Relaxed structures from a DFT study of the reaction Sn* + 2 Al(CH3)3(g) → [2 Al in Sn's place, with 2 CH3 adsorbed]* + Sn(CH3)4(g) at a top Sn atom (originally bonded to 5 O) on bare rutile SnO2(110)

They can include metastable forms and reference structures, such as a clean host or a free molecule. Learned potentials proposed many of the starting structures, and made any amorphous part.

A slab (Al2C2H6O96Sn47), relaxed in r2SCAN+rVV10 with the first 72 atoms held:
153
Lattice="11.7086 0 0 4.0184 10.9974 0 0 0 32.5" pbc="T T F"
O 7.163 0.916 6
O 9.784 2.749 6
O 12.405 4.582 6
O 3.318 6.415 6
O 5.939 8.248 6
O 8.56 10.081 6
Sn 5.852 0 7.164
Sn 8.473 1.833 7.164
Sn 11.095 3.666 7.164
Sn 13.716 5.498 7.164
Sn 4.628 7.331 7.164
Sn 7.25 9.164 7.164
O 9.682 0.104 7.285
O 4.644 1.728 7.286
O 12.303 1.937 7.285
O 7.265 3.561 7.286
O 3.216 3.77 7.285
O 9.886 5.394 7.286
O 5.837 5.603 7.285
O 12.507 7.226 7.286
O 8.458 7.436 7.285
O 3.42 9.059 7.286
O 11.079 9.269 7.285
O 6.041 10.892 7.286
Sn 11.706 0 7.57
Sn 2.619 1.833 7.57
Sn 5.24 3.666 7.57
Sn 7.861 5.498 7.57
Sn 10.482 7.331 7.57
Sn 13.104 9.164 7.57
O 7.163 0.916 8.616
O 9.784 2.749 8.616
O 12.405 4.582 8.616
O 3.318 6.415 8.616
O 5.939 8.248 8.616
O 8.56 10.08 8.616
O 11.706 0 9.556
O 2.619 1.833 9.556
O 5.24 3.666 9.556
O 7.861 5.499 9.556
O 10.482 7.332 9.556
O 13.103 9.165 9.556
Sn 7.163 0.916 10.634
Sn 9.784 2.749 10.634
Sn 12.405 4.582 10.634
Sn 3.317 6.415 10.634
Sn 5.939 8.248 10.634
Sn 8.56 10.081 10.634
O 9.226 0.756 10.745
O 5.099 1.077 10.744
O 11.847 2.589 10.745
O 7.72 2.91 10.744
O 2.76 4.421 10.745
O 10.341 4.743 10.744
O 5.381 6.254 10.745
O 12.962 6.576 10.744
O 8.002 8.087 10.745
O 3.875 8.409 10.744
O 10.623 9.92 10.745
O 6.496 10.242 10.744
Sn 1.308 0.916 10.898
Sn 3.929 2.749 10.898
Sn 6.551 4.582 10.898
Sn 9.172 6.415 10.898
Sn 11.793 8.248 10.898
Sn 14.414 10.081 10.898
O 11.706 0 12.166
O 2.619 1.833 12.166
O 5.24 3.666 12.166
O 7.861 5.498 12.166
O 10.482 7.331 12.166
O 13.104 9.164 12.166
O 7.196 0.941 12.728
O 12.366 4.572 12.725
O 3.307 6.424 12.714
O 5.931 8.249 12.724
O 8.55 10.089 12.713
O 9.782 2.76 12.763
Sn 5.868 0.007 13.953
Sn 13.693 5.498 13.959
Sn 4.617 7.324 13.999
Sn 7.246 9.159 13.987
Sn 8.505 1.855 14.091
Sn 11.067 3.668 14.076
O 3.184 3.829 14.112
O 5.786 5.656 14.136
O 12.524 7.165 14.149
O 8.413 7.493 14.126
O 3.463 9.003 14.124
O 11.046 9.328 14.123
O 9.656 0.157 14.167
O 4.675 1.666 14.155
Sn 2.634 1.822 14.187
O 12.27 1.983 14.164
O 7.297 3.511 14.151
O 9.928 5.367 14.188
Sn 7.856 5.495 14.23
Sn 10.472 7.35 14.243
Sn 13.11 9.161 14.225
O 6.093 10.842 14.173
Sn 5.241 3.664 14.265
Sn 4.018 10.995 14.274
O 7.135 0.891 15.31
O 12.492 4.518 15.34
O 3.279 6.419 15.324
O 5.941 8.232 15.335
O 8.565 10.075 15.311
O 9.791 2.796 15.469
O 2.513 2.087 16.213
O 7.813 5.534 16.236
O 13.131 9.109 16.23
O 5.239 3.65 16.288
O 10.413 7.46 16.274
O 4.072 10.897 16.295
Al 1.453 3.535 16.609
Sn 7.191 0.922 17.291
Sn 3.226 6.371 17.314
Sn 5.901 8.195 17.319
Sn 8.55 10.062 17.289
O 9.179 0.748 17.405
O 11.949 2.576 17.413
O 5.129 1.006 17.53
O 7.706 2.847 17.509
O 2.739 4.4 17.482
Sn 9.873 2.804 17.626
O 10.51 4.82 17.645
O 5.288 6.263 17.589
Sn 9.145 6.381 17.598
O 7.962 8.13 17.646
O 3.875 8.32 17.614
Sn 11.818 8.315 17.625
O 10.552 9.966 17.646
O 6.522 10.157 17.56
Sn 6.562 4.556 17.719
Sn 14.384 10.084 17.712
Sn 1.259 0.824 17.801
Sn 4.029 2.745 17.8
O 12.979 6.55 17.756
O 2.681 1.732 18.832
Al 11.715 5.629 18.756
O 10.663 7.114 18.848
O 7.87 5.526 18.85
O 13.03 9.235 18.876
O 5.282 3.68 18.966
O 15.677 10.943 18.954
C 9.789 2.638 19.76
H 9.193 1.766 20.021
H 10.797 2.517 20.146
H 9.325 3.548 20.139
H 12.883 3.738 20.052
C 12.489 4.731 20.283
H 13.325 5.32 20.672
H 11.769 4.622 21.098

A slab (Al2C2H6O96Sn47), relaxed in r2SCAN+rVV10 with the first 72 atoms held:
153
Lattice="11.7086 0 0 4.0184 10.9974 0 0 0 32.5" pbc="T T F"
O 7.163 0.916 6
O 9.784 2.749 6
O 12.405 4.582 6
O 3.318 6.415 6
O 5.939 8.248 6
O 8.56 10.081 6
Sn 5.852 0 7.164
Sn 8.473 1.833 7.164
Sn 11.095 3.666 7.164
Sn 13.716 5.498 7.164
Sn 4.628 7.331 7.164
Sn 7.25 9.164 7.164
O 9.682 0.104 7.285
O 4.644 1.728 7.286
O 12.303 1.937 7.285
O 7.265 3.561 7.286
O 3.216 3.77 7.285
O 9.886 5.394 7.286
O 5.837 5.603 7.285
O 12.507 7.226 7.286
O 8.458 7.436 7.285
O 3.42 9.059 7.286
O 11.079 9.269 7.285
O 6.041 10.892 7.286
Sn 11.706 0 7.57
Sn 2.619 1.833 7.57
Sn 5.24 3.666 7.57
Sn 7.861 5.498 7.57
Sn 10.482 7.331 7.57
Sn 13.104 9.164 7.57
O 7.163 0.916 8.616
O 9.784 2.749 8.616
O 12.405 4.582 8.616
O 3.318 6.415 8.616
O 5.939 8.248 8.616
O 8.56 10.08 8.616
O 11.706 0 9.556
O 2.619 1.833 9.556
O 5.24 3.666 9.556
O 7.861 5.499 9.556
O 10.482 7.332 9.556
O 13.103 9.165 9.556
Sn 7.163 0.916 10.634
Sn 9.784 2.749 10.634
Sn 12.405 4.582 10.634
Sn 3.317 6.415 10.634
Sn 5.939 8.248 10.634
Sn 8.56 10.081 10.634
O 9.226 0.756 10.745
O 5.099 1.077 10.744
O 11.847 2.589 10.745
O 7.72 2.91 10.744
O 2.76 4.421 10.745
O 10.341 4.743 10.744
O 5.381 6.254 10.745
O 12.962 6.576 10.744
O 8.002 8.087 10.745
O 3.875 8.409 10.744
O 10.623 9.92 10.745
O 6.496 10.242 10.744
Sn 1.308 0.916 10.898
Sn 3.929 2.749 10.898
Sn 6.551 4.582 10.898
Sn 9.172 6.415 10.898
Sn 11.793 8.248 10.898
Sn 14.414 10.081 10.898
O 11.706 0 12.166
O 2.619 1.833 12.166
O 5.24 3.666 12.166
O 7.861 5.498 12.166
O 10.482 7.331 12.166
O 13.104 9.164 12.166
O 7.196 0.942 12.728
O 12.366 4.573 12.725
O 3.306 6.425 12.714
O 5.93 8.25 12.724
O 8.55 10.089 12.713
O 9.782 2.76 12.763
Sn 5.868 0.008 13.953
Sn 13.693 5.498 13.96
Sn 4.616 7.324 14
Sn 7.246 9.159 13.987
Sn 8.505 1.855 14.091
Sn 11.068 3.668 14.077
O 3.184 3.83 14.11
O 5.785 5.656 14.135
O 12.524 7.166 14.149
O 8.412 7.493 14.125
O 3.463 9.004 14.125
O 11.046 9.328 14.122
O 9.655 0.158 14.167
O 4.675 1.667 14.155
Sn 2.633 1.822 14.187
O 12.27 1.983 14.164
O 7.297 3.511 14.151
O 9.928 5.367 14.188
Sn 7.855 5.496 14.23
Sn 10.472 7.35 14.243
Sn 13.109 9.162 14.225
O 6.093 10.842 14.173
Sn 5.24 3.665 14.265
Sn 4.018 10.995 14.274
O 7.134 0.892 15.31
O 12.492 4.518 15.34
O 3.278 6.418 15.325
O 5.941 8.232 15.336
O 8.565 10.075 15.311
O 9.792 2.796 15.469
O 2.513 2.09 16.213
O 7.812 5.535 16.235
O 13.13 9.108 16.23
O 5.239 3.65 16.288
O 10.413 7.46 16.273
O 4.072 10.898 16.296
Al 1.453 3.536 16.611
Sn 7.19 0.923 17.29
Sn 3.224 6.372 17.316
Sn 5.9 8.195 17.32
Sn 8.549 10.063 17.289
O 9.177 0.747 17.405
O 11.949 2.577 17.415
O 5.128 1.006 17.528
O 7.707 2.848 17.506
O 2.74 4.4 17.485
Sn 9.873 2.803 17.626
O 10.509 4.821 17.648
O 5.287 6.263 17.59
Sn 9.143 6.382 17.598
O 7.961 8.131 17.645
O 3.874 8.32 17.614
Sn 11.817 8.315 17.625
O 10.552 9.967 17.646
O 6.521 10.157 17.561
Sn 6.562 4.556 17.718
Sn 14.383 10.084 17.713
Sn 1.257 0.824 17.804
Sn 4.029 2.745 17.8
O 12.976 6.548 17.757
O 2.682 1.732 18.833
O 7.869 5.526 18.85
Al 11.711 5.633 18.759
O 10.659 7.118 18.847
O 13.031 9.231 18.877
O 5.287 3.674 18.965
O 15.676 10.942 18.955
C 9.787 2.634 19.76
H 9.2 1.754 20.016
H 10.795 2.522 20.15
H 9.311 3.537 20.14
H 12.945 3.801 20.083
C 12.476 4.763 20.306
H 13.251 5.407 20.733
H 11.732 4.597 21.087

A slab (Al2C2H6O96Sn47), relaxed in r2SCAN+rVV10 with the first 72 atoms held:
153
Lattice="11.7086 0 0 4.0184 10.9974 0 0 0 32.5" pbc="T T F"
O 7.163 0.916 6
O 9.784 2.749 6
O 12.405 4.582 6
O 3.318 6.415 6
O 5.939 8.248 6
O 8.56 10.081 6
Sn 5.852 0 7.164
Sn 8.473 1.833 7.164
Sn 11.095 3.666 7.164
Sn 13.716 5.498 7.164
Sn 4.628 7.331 7.164
Sn 7.25 9.164 7.164
O 9.682 0.104 7.285
O 4.644 1.728 7.286
O 12.303 1.937 7.285
O 7.265 3.561 7.286
O 3.216 3.77 7.285
O 9.886 5.394 7.286
O 5.837 5.603 7.285
O 12.507 7.226 7.286
O 8.458 7.436 7.285
O 3.42 9.059 7.286
O 11.079 9.269 7.285
O 6.041 10.892 7.286
Sn 11.706 0 7.57
Sn 2.619 1.833 7.57
Sn 5.24 3.666 7.57
Sn 7.861 5.498 7.57
Sn 10.482 7.331 7.57
Sn 13.104 9.164 7.57
O 7.163 0.916 8.616
O 9.784 2.749 8.616
O 12.405 4.582 8.616
O 3.318 6.415 8.616
O 5.939 8.248 8.616
O 8.56 10.08 8.616
O 11.706 0 9.556
O 2.619 1.833 9.556
O 5.24 3.666 9.556
O 7.861 5.499 9.556
O 10.482 7.332 9.556
O 13.103 9.165 9.556
Sn 7.163 0.916 10.634
Sn 9.784 2.749 10.634
Sn 12.405 4.582 10.634
Sn 3.317 6.415 10.634
Sn 5.939 8.248 10.634
Sn 8.56 10.081 10.634
O 9.226 0.756 10.745
O 5.099 1.077 10.744
O 11.847 2.589 10.745
O 7.72 2.91 10.744
O 2.76 4.421 10.745
O 10.341 4.743 10.744
O 5.381 6.254 10.745
O 12.962 6.576 10.744
O 8.002 8.087 10.745
O 3.875 8.409 10.744
O 10.623 9.92 10.745
O 6.496 10.242 10.744
Sn 1.308 0.916 10.898
Sn 3.929 2.749 10.898
Sn 6.551 4.582 10.898
Sn 9.172 6.415 10.898
Sn 11.793 8.248 10.898
Sn 14.414 10.081 10.898
O 11.706 0 12.166
O 2.619 1.833 12.166
O 5.24 3.666 12.166
O 7.861 5.498 12.166
O 10.482 7.331 12.166
O 13.104 9.164 12.166
O 7.198 0.936 12.734
O 12.362 4.591 12.733
O 3.281 6.431 12.72
O 5.933 8.256 12.721
O 8.562 10.076 12.723
O 9.79 2.766 12.773
Sn 5.858 0.017 13.965
Sn 13.689 5.483 13.998
Sn 4.618 7.33 13.978
Sn 7.242 9.17 14
O 4.688 1.677 14.136
Sn 8.501 1.864 14.083
Sn 11.087 3.664 14.109
O 3.173 3.824 14.113
O 5.795 5.668 14.114
O 8.401 7.499 14.111
O 3.454 9.008 14.131
O 11.044 9.325 14.137
O 6.082 10.833 14.138
O 9.65 0.164 14.154
O 12.269 1.984 14.151
O 7.291 3.512 14.179
Sn 5.227 3.676 14.249
O 9.912 5.36 14.169
O 12.526 7.194 14.231
Sn 10.453 7.339 14.187
Sn 13.11 9.187 14.189
Sn 0.003 0.007 14.255
Sn 2.619 1.838 14.25
Sn 7.851 5.499 14.253
O 7.161 0.852 15.33
O 3.326 6.413 15.316
O 5.92 8.247 15.344
O 8.587 10.061 15.344
O 12.435 4.598 15.354
O 9.788 2.765 15.482
O 10.352 7.45 16.211
O 13.14 9.183 16.223
O 2.664 1.761 16.252
O 5.174 3.752 16.26
O 7.832 5.576 16.27
O 4.007 10.964 16.274
Al 12.426 4.543 17.146
Sn 7.142 0.981 17.304
Sn 3.333 6.274 17.292
Sn 11.937 7.994 17.291
Sn 5.875 8.268 17.331
Sn 8.472 10.141 17.322
O 11.954 2.794 17.449
O 5.117 1.057 17.513
O 7.7 2.887 17.452
O 2.608 4.409 17.537
O 10.596 4.905 17.478
O 13 6.361 17.468
O 9.106 0.742 17.598
Sn 9.865 2.886 17.614
O 5.348 6.327 17.645
O 3.795 8.308 17.647
O 6.453 10.192 17.608
Sn 1.246 1.013 17.693
Sn 3.879 2.78 17.705
Sn 6.561 4.577 17.7
Sn 9.198 6.405 17.684
O 7.955 8.166 17.667
Sn 14.369 10.121 17.699
O 10.522 10.013 17.895
O 10.593 7.58 18.832
O 12.815 9.097 18.823
O 11.634 0.044 18.878
O 2.666 1.731 18.88
O 5.207 3.708 18.867
O 7.941 5.464 18.874
Al 11.119 9.189 19.483
C 9.814 2.826 19.756
H 10.243 1.874 20.064
H 8.783 2.939 20.082
H 10.411 3.66 20.121
C 10.59 9.999 21.145
H 6.899 0.043 21.21
H 9.505 9.992 21.277
H 11.023 9.473 21.999

A slab (Al2C2H6O96Sn47), relaxed in r2SCAN+rVV10 with the first 72 atoms held:
153
Lattice="11.7086 0 0 4.0184 10.9974 0 0 0 32.5" pbc="T T F"
O 7.163 0.916 6
O 9.784 2.749 6
O 12.405 4.582 6
O 3.318 6.415 6
O 5.939 8.248 6
O 8.56 10.081 6
Sn 5.852 0 7.164
Sn 8.473 1.833 7.164
Sn 11.095 3.666 7.164
Sn 13.716 5.498 7.164
Sn 4.628 7.331 7.164
Sn 7.25 9.164 7.164
O 9.682 0.104 7.285
O 4.644 1.728 7.286
O 12.303 1.937 7.285
O 7.265 3.561 7.286
O 3.216 3.77 7.285
O 9.886 5.394 7.286
O 5.837 5.603 7.285
O 12.507 7.226 7.286
O 8.458 7.436 7.285
O 3.42 9.059 7.286
O 11.079 9.269 7.285
O 6.041 10.892 7.286
Sn 11.706 0 7.57
Sn 2.619 1.833 7.57
Sn 5.24 3.666 7.57
Sn 7.861 5.498 7.57
Sn 10.482 7.331 7.57
Sn 13.104 9.164 7.57
O 7.163 0.916 8.616
O 9.784 2.749 8.616
O 12.405 4.582 8.616
O 3.318 6.415 8.616
O 5.939 8.248 8.616
O 8.56 10.08 8.616
O 11.706 0 9.556
O 2.619 1.833 9.556
O 5.24 3.666 9.556
O 7.861 5.499 9.556
O 10.482 7.332 9.556
O 13.103 9.165 9.556
Sn 7.163 0.916 10.634
Sn 9.784 2.749 10.634
Sn 12.405 4.582 10.634
Sn 3.317 6.415 10.634
Sn 5.939 8.248 10.634
Sn 8.56 10.081 10.634
O 9.226 0.756 10.745
O 5.099 1.077 10.744
O 11.847 2.589 10.745
O 7.72 2.91 10.744
O 2.76 4.421 10.745
O 10.341 4.743 10.744
O 5.381 6.254 10.745
O 12.962 6.576 10.744
O 8.002 8.087 10.745
O 3.875 8.409 10.744
O 10.623 9.92 10.745
O 6.496 10.242 10.744
Sn 1.308 0.916 10.898
Sn 3.929 2.749 10.898
Sn 6.551 4.582 10.898
Sn 9.172 6.415 10.898
Sn 11.793 8.248 10.898
Sn 14.414 10.081 10.898
O 11.706 0 12.166
O 2.619 1.833 12.166
O 5.24 3.666 12.166
O 7.861 5.498 12.166
O 10.482 7.331 12.166
O 13.104 9.164 12.166
O 7.171 0.918 12.72
O 9.789 2.771 12.726
O 12.424 4.614 12.742
O 5.923 8.208 12.728
O 8.571 10.059 12.715
O 3.3 6.399 12.775
Sn 5.855 0.003 13.985
Sn 8.484 1.836 13.991
Sn 11.122 3.679 13.997
Sn 7.237 9.154 13.966
O 9.647 0.168 14.142
O 4.693 1.669 14.118
O 12.273 1.99 14.141
O 7.302 3.498 14.125
Sn 2.014 5.497 14.126
Sn 4.592 7.308 14.07
O 11.043 9.332 14.111
O 6.08 10.826 14.109
O 3.177 3.807 14.178
O 9.914 5.357 14.176
Sn 7.848 5.481 14.185
O 5.8 5.647 14.151
O 12.546 7.185 14.163
Sn 10.502 7.342 14.185
O 8.424 7.479 14.201
O 3.453 9.009 14.158
Sn 0.005 0 14.25
Sn 2.624 1.818 14.251
Sn 5.232 3.661 14.258
Sn 13.109 9.172 14.256
O 7.175 0.909 15.341
O 9.775 2.78 15.334
O 5.96 8.254 15.314
O 8.56 10.087 15.32
O 12.337 4.586 15.376
O 3.329 6.399 15.486
O 7.844 5.417 16.214
O 10.488 7.448 16.206
O 11.704 0.031 16.262
O 2.7 1.706 16.255
O 5.29 3.641 16.278
O 13.062 9.191 16.275
Al 12.464 4.541 17.16
Sn 7.202 0.884 17.328
Sn 9.886 2.726 17.308
Sn 9.076 6.56 17.284
Sn 5.892 8.281 17.293
Sn 8.533 10.176 17.301
O 2.564 4.345 17.417
O 11.897 2.749 17.489
O 12.809 6.347 17.494
O 7.959 8.199 17.539
O 3.918 8.378 17.494
O 9.212 0.794 17.609
O 5.195 1.065 17.622
O 7.825 2.863 17.648
Sn 3.238 6.322 17.622
O 5.524 6.335 17.619
O 6.523 10.196 17.641
Sn 1.299 0.971 17.709
Sn 3.889 2.802 17.691
Sn 6.577 4.563 17.72
Sn 11.847 8.138 17.694
O 10.567 9.912 17.662
Sn 14.435 10.047 17.702
O 10.456 4.704 17.755
O 8.198 5.475 18.834
O 10.366 7.083 18.839
O 11.663 0.07 18.869
O 2.681 1.775 18.883
O 5.234 3.718 18.885
O 13.124 9.059 18.878
Al 9.938 5.415 19.431
C 3.288 6.32 19.765
H 4.112 5.684 20.078
H 2.339 5.912 20.106
H 3.4 7.346 20.109
H 10.584 3.455 20.933
C 10.545 4.543 21.036
H 11.552 4.873 21.305
H 9.89 4.764 21.881

A slab (Al2C2H6O96Sn47), relaxed in r2SCAN+rVV10 with the first 72 atoms held:
153
Lattice="11.7086 0 0 4.0184 10.9974 0 0 0 32.5" pbc="T T F"
O 7.163 0.916 6
O 9.784 2.749 6
O 12.405 4.582 6
O 3.318 6.415 6
O 5.939 8.248 6
O 8.56 10.081 6
Sn 5.852 0 7.164
Sn 8.473 1.833 7.164
Sn 11.095 3.666 7.164
Sn 13.716 5.498 7.164
Sn 4.628 7.331 7.164
Sn 7.25 9.164 7.164
O 9.682 0.104 7.285
O 4.644 1.728 7.286
O 12.303 1.937 7.285
O 7.265 3.561 7.286
O 3.216 3.77 7.285
O 9.886 5.394 7.286
O 5.837 5.603 7.285
O 12.507 7.226 7.286
O 8.458 7.436 7.285
O 3.42 9.059 7.286
O 11.079 9.269 7.285
O 6.041 10.892 7.286
Sn 11.706 0 7.57
Sn 2.619 1.833 7.57
Sn 5.24 3.666 7.57
Sn 7.861 5.498 7.57
Sn 10.482 7.331 7.57
Sn 13.104 9.164 7.57
O 7.163 0.916 8.616
O 9.784 2.749 8.616
O 12.405 4.582 8.616
O 3.318 6.415 8.616
O 5.939 8.248 8.616
O 8.56 10.08 8.616
O 11.706 0 9.556
O 2.619 1.833 9.556
O 5.24 3.666 9.556
O 7.861 5.499 9.556
O 10.482 7.332 9.556
O 13.103 9.165 9.556
Sn 7.163 0.916 10.634
Sn 9.784 2.749 10.634
Sn 12.405 4.582 10.634
Sn 3.317 6.415 10.634
Sn 5.939 8.248 10.634
Sn 8.56 10.081 10.634
O 9.226 0.756 10.745
O 5.099 1.077 10.744
O 11.847 2.589 10.745
O 7.72 2.91 10.744
O 2.76 4.421 10.745
O 10.341 4.743 10.744
O 5.381 6.254 10.745
O 12.962 6.576 10.744
O 8.002 8.087 10.745
O 3.875 8.409 10.744
O 10.623 9.92 10.745
O 6.496 10.242 10.744
Sn 1.308 0.916 10.898
Sn 3.929 2.749 10.898
Sn 6.551 4.582 10.898
Sn 9.172 6.415 10.898
Sn 11.793 8.248 10.898
Sn 14.414 10.081 10.898
O 11.706 0 12.166
O 2.619 1.833 12.166
O 5.24 3.666 12.166
O 7.861 5.498 12.166
O 10.482 7.331 12.166
O 13.104 9.164 12.166
O 9.753 2.736 12.728
O 12.4 4.594 12.704
O 3.308 6.423 12.722
O 5.927 8.249 12.717
O 8.581 10.112 12.727
O 7.167 0.922 12.77
Sn 11.084 3.672 13.951
Sn 13.701 5.505 13.983
Sn 4.619 7.329 14.002
Sn 7.255 9.163 13.956
Sn 5.881 0.016 14.078
Sn 8.46 1.825 14.095
O 12.266 1.987 14.125
O 3.179 3.83 14.128
O 9.932 5.355 14.15
O 5.786 5.66 14.135
O 8.414 7.488 14.114
O 3.462 9.007 14.129
O 9.656 0.159 14.17
O 4.671 1.675 14.189
Sn 2.629 1.819 14.189
O 7.297 3.513 14.152
Sn 7.858 5.498 14.225
O 12.525 7.165 14.156
Sn 10.469 7.342 14.244
Sn 13.108 9.165 14.232
O 11.048 9.32 14.16
O 6.088 10.843 14.166
Sn 0 -0.001 14.267
Sn 5.242 3.668 14.267
O 9.822 2.813 15.316
O 12.456 4.501 15.329
O 3.273 6.43 15.337
O 5.939 8.24 15.326
O 8.534 10.044 15.303
O 7.177 0.907 15.477
O 2.44 2.084 16.214
O 7.826 5.556 16.23
O 13.137 9.131 16.24
O 5.25 3.675 16.286
O 10.433 7.358 16.277
O 4.072 10.933 16.294
Al 1.427 3.544 16.617
Sn 9.872 2.85 17.303
Sn 3.203 6.381 17.327
Sn 5.878 8.204 17.312
Sn 8.524 10.072 17.279
O 5.033 1.004 17.396
O 9.328 0.904 17.493
O 11.893 2.614 17.47
O 7.861 2.989 17.47
O 2.733 4.401 17.466
Sn 7.201 0.967 17.614
O 5.261 6.27 17.591
Sn 9.102 6.414 17.628
O 7.93 8.141 17.627
O 3.851 8.332 17.614
Sn 11.789 8.326 17.613
O 10.491 9.896 17.569
O 6.494 10.159 17.57
Sn 6.567 4.584 17.709
Sn 14.388 10.119 17.715
Sn 1.258 0.826 17.818
Sn 4.029 2.733 17.772
O 10.409 4.749 17.787
O 12.955 6.543 17.807
O 2.636 1.801 18.835
Al 11.685 5.624 18.811
O 12.992 9.295 18.848
O 5.331 3.618 18.932
O 7.796 5.614 18.873
O 10.641 7.101 18.853
O 3.994 10.921 18.975
C 7.131 0.965 19.754
H 12.922 3.753 20.045
H 7.793 0.169 20.088
H 6.106 0.789 20.075
H 7.456 1.943 20.103
C 12.358 4.646 20.329
H 13.018 5.267 20.942
H 11.535 4.321 20.971
